Relaxed surfaces of Na2SiN2 (Ibam)

Miller indices refer to the conventional cell with roughly a = 5.5 Å, b = 9.7 Å, c = 4.8 Å. A slab's termination, or an adsorbate's site, needn't be the most stable one. Unless it was free, the lattice is the bulk crystal's, which may come from another functional.

A (010) slab (12 N, 12 Na and 6 Si atoms), relaxed in r2SCAN:
30
Lattice="4.8113 0 0 0 5.4719 0 0 0 27.1805" pbc="T T F"
Na 2.406 0.702 7.482
Na 0 4.77 7.482
N 0 1.746 8.038
N 2.406 3.725 8.038
Si 1.203 2.736 8.883
Si 3.608 2.736 8.883
N 2.406 1.78 9.753
N 0 3.692 9.753
Na 0 0.637 10.363
Na 2.406 4.835 10.363
Na 2.406 2.1 12.113
Na 0 3.372 12.113
N 0 0.957 12.72
N 2.406 4.515 12.72
Si 1.203 0 13.59
Si 3.608 0 13.59
N 2.406 0.957 14.46
N 0 4.515 14.46
Na 0 2.1 15.067
Na 2.406 3.372 15.067
Na 2.406 0.637 16.817
Na 0 4.835 16.817
N 0 1.78 17.428
N 2.406 3.692 17.428
Si 1.203 2.736 18.297
Si 3.608 2.736 18.297
N 2.406 1.746 19.142
N 0 3.725 19.142
Na 0 0.702 19.698
Na 2.406 4.77 19.698

A (110) slab (12 N, 12 Na and 6 Si atoms), relaxed in r2SCAN:
30
Lattice="4.8113 0 0 2.4057 5.4428 0 0 0 28.6268" pbc="T T F"
Na 2.406 5.252 7.527
N 2.406 3.142 8.308
Na 2.406 0.567 8.828
N 4.811 1.56 9.193
Si 3.617 2.831 9.52
Si 6.006 2.831 9.52
N 4.811 4.046 9.971
Na 2.406 5.097 10.699
N 2.406 2.488 10.79
Na 2.406 0.314 11.797
Na 4.811 2.543 12.076
N 4.811 0.351 13.053
Na 2.406 3.163 13.24
N 4.811 4.273 13.911
Si 1.202 0.058 14.313
Si 3.609 0.058 14.313
N 2.406 1.287 14.716
Na 4.811 2.397 15.387
N 2.406 5.208 15.574
Na 2.406 3.016 16.551
Na 4.811 5.245 16.83
N 4.811 3.072 17.837
Na 4.811 0.462 17.928
N 2.406 1.513 18.656
Si 1.211 2.729 19.107
Si 3.6 2.729 19.107
N 2.406 3.999 19.434
Na 4.811 4.993 19.799
N 4.811 2.417 20.319
Na 4.811 0.307 21.1

A (141) slab (24 N, 24 Na and 12 Si atoms), relaxed in r2SCAN:
60
Lattice="7.2863 0 0 2.7109 8.6232 0 0 0 25.6905" pbc="T T F"
Na 6.787 2.021 6.818
Na 4.515 6.634 7.345
N 4.499 1.78 7.563
N 1.424 0.983 7.712
Si 4.459 3.486 7.697
N 5.782 4.472 7.705
Na 8.223 5.11 7.885
N 2.826 3.62 8.243
Si 2.858 1.805 8.254
Na 7.797 8.433 8.449
Si 1.32 0.26 9.306
Na 7.872 2.932 9.514
N 3.929 7.15 9.531
Na 5.909 5.845 9.723
N 8.217 6.627 9.783
N 2.812 1.056 9.886
Na 5.153 2.116 10.086
N 7.054 0.559 10.185
Na 3.345 4.847 10.233
Si 2.401 7.425 10.343
Si 8.138 5.865 11.378
Na 7.193 8.506 11.433
N 8.016 4.117 11.502
Na 2.635 2.597 11.754
N 4.968 3.677 11.785
N 2.321 6.644 11.943
Na 4.679 7.754 11.895
N 6.597 6.15 12.226
Na 7.365 1.689 12.343
Si 6.476 4.392 12.33
Na 4.03 5.552 13.347
Si 4.92 2.85 13.361
N 4.798 1.092 13.465
N 1.788 0.598 13.747
Na 9.427 8.111 13.796
N 6.427 3.565 13.905
Na 1.474 4.645 13.937
N 3.38 3.125 14.189
Si 3.258 1.376 14.312
Na 6.914 7.358 14.258
Si 4.419 8.439 15.348
Na 0.764 2.394 15.457
N 4.342 6.682 15.505
Na 6.242 5.126 15.604
N 8.583 6.186 15.804
N 3.179 0.615 15.908
Na 5.486 1.397 15.968
N 0.181 0.091 16.16
Na 3.524 4.31 16.176
Si 2.789 6.981 16.384
Na 6.309 7.431 17.241
N 1.283 3.622 17.448
Si 8.538 5.437 17.436
Na 3.173 2.131 17.806
N 5.613 2.77 17.986
Si 6.936 3.755 17.993
N 2.685 6.258 17.979
N 6.896 5.462 18.128
Na 6.88 0.607 18.346
Na 4.609 5.221 18.873

A (110) slab (24 N, 24 Na and 12 Si atoms), relaxed in r2SCAN:
60
Lattice="5.9508 0 0 2.0607 8.8013 0 0 0 29.395" pbc="T T F"
Na 0.042 0.082 7.629
Na 0.973 4.051 8.404
Na 5.574 6.819 8.549
N 5.367 2.235 8.727
N 3.133 6.793 8.66
Na 2.843 1.341 9.104
N 2.898 3.822 9.618
Si 4.566 3.341 9.841
Si 3.453 5.477 9.8
N 6.828 8.374 9.766
N 5.174 4.986 9.999
Si 2.475 7.665 10.037
Si 5.516 1.137 10.091
N 1.136 0.444 10.476
Na 1.201 3.141 11.168
N 2.829 6.402 11.203
Na 5.013 7.661 11.166
N 4.807 2.246 11.251
Na 6.655 5.689 11.915
Na 2.81 1.277 12.234
Na 3.797 4.32 12.359
Na 7.862 8.713 12.611
N 5.805 7.9 13.448
N 1.898 3.384 13.462
Na 3.444 6.688 13.607
Na 5.308 2.422 13.707
N 5.435 5.035 14.154
N 1.375 0.608 14.359
Si 1.085 4.425 14.617
Si 6.063 6.623 14.631
Si 2.974 0.001 14.764
Si 2.002 2.2 14.778
N 1.712 6.016 15.036
N 3.602 1.589 15.241
Na 3.729 4.203 15.688
Na 7.654 8.738 15.788
N 1.188 3.241 15.933
N 5.293 7.526 15.947
Na 3.236 6.713 16.784
Na 5.24 2.305 17.036
Na 6.227 5.348 17.161
Na 2.383 0.936 17.481
N 4.231 4.379 18.144
N 0.258 0.223 18.192
Na 1.886 3.484 18.227
Na 6.085 7.765 18.229
N 1.95 6.181 18.919
Si 3.521 5.487 19.304
N 3.863 1.639 19.396
Si 2.672 7.76 19.358
Si 5.584 1.147 19.595
Si 4.471 3.284 19.554
N 4.27 7.052 19.629
N 6.139 2.803 19.777
Na 6.194 5.284 20.291
N 3.67 4.39 20.668
N 7.965 8.632 20.735
Na 5.524 8.607 20.846
Na 2.113 2.574 20.992
Na 3.044 6.542 21.766
